Relaxed crystal structures

Sr3Ga4O9 (R32), relaxed in r2SCAN:
{"group": "R32", "cell": {"a": 5.441, "c": 22.371}, "sites": [["Sr", "3a", 0, 0, 0], ["Sr", "6c", 0, 0, 0.42], ["Ga", "6c", 0, 0, 0.159], ["Ga", "6c", 0, 0, 0.283], ["O", "9d", 0.4752, 0, 0], ["O", "18f", 0.012, 0.5257, 0.4434]]}

Sr3In4O9 (R32), relaxed in r2SCAN:
{"group": "R32", "cell": {"a": 5.789, "c": 24.254}, "sites": [["Sr", "3a", 0, 0, 0], ["Sr", "6c", 0, 0, 0.4139], ["In", "6c", 0, 0, 0.1581], ["In", "6c", 0, 0, 0.2818], ["O", "9d", 0.4207, 0, 0], ["O", "18f", 0.0147, 0.5894, 0.4434]]}

Ra3In4O9 (R-3m), relaxed in r2SCAN:
{"group": "R-3m", "cell": {"a": 5.971, "c": 24.62}, "sites": [["Ra", "3a", 0, 0, 0], ["Ra", "6c", 0, 0, 0.4217], ["In", "6c", 0, 0, 0.1595], ["In", "6c", 0, 0, 0.2822], ["O", "9e", 0.5, 0, 0], ["O", "18h", 0.1599, 0.8401, 0.777]]}

Ba3Ga4O9 (R-3m), relaxed in r2SCAN:
{"group": "R-3m", "cell": {"a": 5.578, "c": 22.667}, "sites": [["Ba", "3a", 0, 0, 0], ["Ba", "6c", 0, 0, 0.4248], ["Ga", "6c", 0, 0, 0.1594], ["Ga", "6c", 0, 0, 0.2834], ["O", "9e", 0.5, 0, 0], ["O", "18h", 0.1587, 0.8413, 0.7777]]}

Ba3Sc4O9 (R-3m), relaxed in r2SCAN:
{"group": "R-3m", "cell": {"a": 5.789, "c": 23.817}, "sites": [["Ba", "3a", 0, 0, 0], ["Ba", "6c", 0, 0, 0.4211], ["Sc", "6c", 0, 0, 0.1577], ["Sc", "6c", 0, 0, 0.2821], ["O", "9e", 0.5, 0, 0], ["O", "18h", 0.1614, 0.8386, 0.7769]]}
